Relaxed surfaces of SiCu2ZnSe2Te2 (C2)

Miller indices refer to the conventional cell with roughly a = 8.2 Å, b = 11.5 Å, c = 5.8 Å, beta = 135.0°. A slab's termination, or an adsorbate's site, needn't be the most stable one. Unless it was free, the lattice is the bulk crystal's, which may come from another functional.

A (110) slab (6 Cu, 6 Se, 3 Si, 6 Te and 3 Zn atoms), relaxed in r2SCAN with the first 10 atoms held:
24
Lattice="5.7845 0 0 -2.8674 6.3807 0 0 0 28.9978" pbc="T T F"
Se -1.568 4.31 11.539
Cu -0.05 2.488 12.294
Te 4.309 0.472 12.942
Cu 2.843 4.789 13.468
Se 1.469 2.947 14.213
Si 2.818 1.146 14.864
Te -1.541 5.576 15.446
Zn -0.074 3.512 16.07
Se 4.167 1.677 16.704
Cu 2.818 6.235 17.459
Te 3.851 3.137 7.384
Cu 0.121 4.153 8.189
Cu -0.433 1.573 8.632
Se 1.583 5.669 9.099
Si 2.927 3.833 9.654
Te 1.389 1.892 10.28
Zn -0.051 6.153 10.954
Te 1.393 4.193 18.086
Cu 2.94 2.264 18.795
Se 1.489 0.371 19.211
Si -0.107 4.919 20.02
Zn 5.342 0.792 20.567
Te 4.201 3.062 20.857
Se 1.17 5.563 21.725

A (20-1) slab (12 Cu, 12 Se, 6 Si, 12 Te and 6 Zn atoms), relaxed in r2SCAN:
48
Lattice="8.2244 0 0 0 11.3687 0 0 0 26.4914" pbc="T T F"
Se 4.378 4.515 7.131
Se 8.111 10.235 7.204
Cu 2.791 3.075 7.741
Zn 1.429 8.745 7.897
Te 6.252 1.63 8.797
Te 6.135 7.264 8.885
Te 2.146 1.238 9.144
Si 4.305 5.545 9.095
Si 8.106 0.016 9.184
Te 2.061 6.825 9.263
Cu 7.986 5.887 9.818
Cu 4.441 0.31 9.857
Cu 6.037 2.802 11.038
Zn 2.16 2.946 11.139
Se 4.189 4.359 11.123
Cu 1.976 8.637 11.09
Zn 6.253 8.578 11.146
Se 0.02 10.058 11.125
Se 8.168 4.151 11.374
Se 4.104 9.898 11.351
Te 6.123 1.397 13.175
Si 0.017 5.544 13.235
Cu 4.118 5.656 13.235
Te 2.019 7.111 13.186
Te 2.111 1.427 13.305
Te 6.231 7.082 13.316
Si 4.113 11.229 13.256
Cu 0.012 11.34 13.256
Se 0.026 4.213 15.141
Se 4.186 9.836 15.117
Zn 6.101 2.893 15.345
Cu 2.154 2.952 15.401
Se 4.109 4.373 15.367
Zn 1.97 8.63 15.353
Se 8.165 10.044 15.368
Cu 6.317 8.486 15.453
Cu 7.913 5.994 16.634
Cu 4.368 0.203 16.674
Te 2.068 1.141 17.229
Si 4.248 5.701 17.307
Te 1.984 6.922 17.348
Si 8.049 11.229 17.397
Te 6.219 1.58 17.606
Te 6.102 7.314 17.694
Zn 2.7 3.061 18.594
Cu 1.339 8.759 18.75
Se 4.244 4.55 19.287
Se 7.976 10.199 19.36

A (110) slab (12 Cu, 12 Se, 6 Si, 12 Te and 6 Zn atoms), relaxed in r2SCAN with the first 22 atoms held:
48
Lattice="5.7845 0 0 0.0497 12.7613 0 0 0 29.7528" pbc="T T F"
Se 4.216 4.31 11.539
Se 1.349 10.691 11.539
Cu 5.735 2.488 12.294
Cu 2.867 8.868 12.294
Te 4.309 0.472 12.942
Te 1.441 6.853 12.942
Cu 2.843 4.789 13.468
Cu 5.76 11.17 13.468
Se 1.469 2.947 14.213
Se 4.386 9.328 14.213
Si 2.818 1.146 14.864
Si 5.735 7.527 14.864
Te 4.244 5.576 15.446
Te 1.376 11.957 15.446
Zn 5.71 3.512 16.07
Zn 2.843 9.892 16.07
Se 4.167 1.677 16.704
Se 1.299 8.057 16.704
Cu 2.818 6.235 17.459
Cu 5.735 12.616 17.459
Te 1.392 4.22 18.107
Te 4.309 10.6 18.107
Te 3.942 3.112 7.498
Te 1.231 9.638 7.513
Cu 0.383 3.617 8.49
Cu 2.404 7.82 8.705
Cu 5.274 1.327 8.772
Se 4.413 11.933 9.006
Se 1.536 5.591 9.102
Si 0.074 10.207 9.567
Si 2.893 3.793 9.662
Te 1.413 1.828 10.334
Te 4.3 8.269 10.275
Zn 2.929 12.406 10.833
Zn 5.696 6.179 10.887
Cu 0.102 8.673 18.745
Cu 3.044 2.264 18.819
Se 1.555 0.358 19.205
Se 4.389 6.797 19.245
Si 5.655 4.966 20
Si 2.803 11.259 20.028
Zn 5.261 0.531 20.293
Cu 2.189 3.812 20.56
Zn 2.482 7.281 20.574
Te 1.259 9.47 20.896
Te 4.472 2.948 21.008
Se 1.201 5.593 21.759
Se 4.052 11.948 21.752

A (11-1) slab (6 Cu, 6 Se, 3 Si, 6 Te and 3 Zn atoms), relaxed in r2SCAN with the first 10 atoms held:
24
Lattice="5.7971 0 0 2.8738 6.3778 0 0 0 29.1475" pbc="T T F"
Cu 2.824 3.878 11.707
Te 7.116 5.856 12.285
Zn 5.723 1.536 12.898
Se 4.311 3.431 13.652
Si 5.698 5.214 14.272
Te 1.406 0.82 14.922
Cu 2.799 2.887 15.456
Se 7.084 4.665 16.078
Cu 5.698 0.123 16.862
Te 4.193 2.102 17.441
Te 7.007 3.147 7.039
Zn 2.358 5.05 8.276
Se 4.31 0.866 8.478
Si 5.769 2.534 9.078
Te 4.366 4.554 9.804
Cu 2.853 0.289 10.276
Se 1.339 2.048 10.957
Zn 5.76 4.1 18.072
Se 4.283 6.025 18.726
Si 2.77 1.423 19.414
Te 7.285 3.489 20.181
Cu 8.297 5.916 20.192
Cu 5.469 2.072 20.941
Se 3.751 0.68 21.367

A (001) slab (6 Cu, 6 Se, 3 Si, 6 Te and 3 Zn atoms), relaxed in r2SCAN with the first 8 atoms held:
24
Lattice="6.9954 0 0 -2.2428 6.6261 0 0 0 24.5725" pbc="T T F"
Cu 3.331 0.103 11.25
Zn 5.744 3.39 11.25
Te 1.232 4.184 11.242
Te 5.788 0.783 11.258
Se 2.214 0.781 13.282
Cu 2.418 3.261 13.306
Se 4.702 4.25 13.33
Si -2.224 6.591 13.306
Te 6.023 0.748 6.668
Te 1.209 4.067 7.136
Cu -0.986 2.929 7.841
Zn 1.678 6.601 7.773
Cu 6.834 0.107 8.978
Si 2.396 3.26 9.177
Se 4.566 4.154 9.23
Se 2.268 0.933 9.265
Zn 1.052 6.519 15.328
Te 5.784 0.767 15.364
Te 0.988 3.94 15.398
Cu 5.266 3.291 15.535
Si 3.041 3.037 16.535
Cu -1.709 6.381 16.903
Se 2.556 0.956 17.434
Se 4.639 4.204 17.677
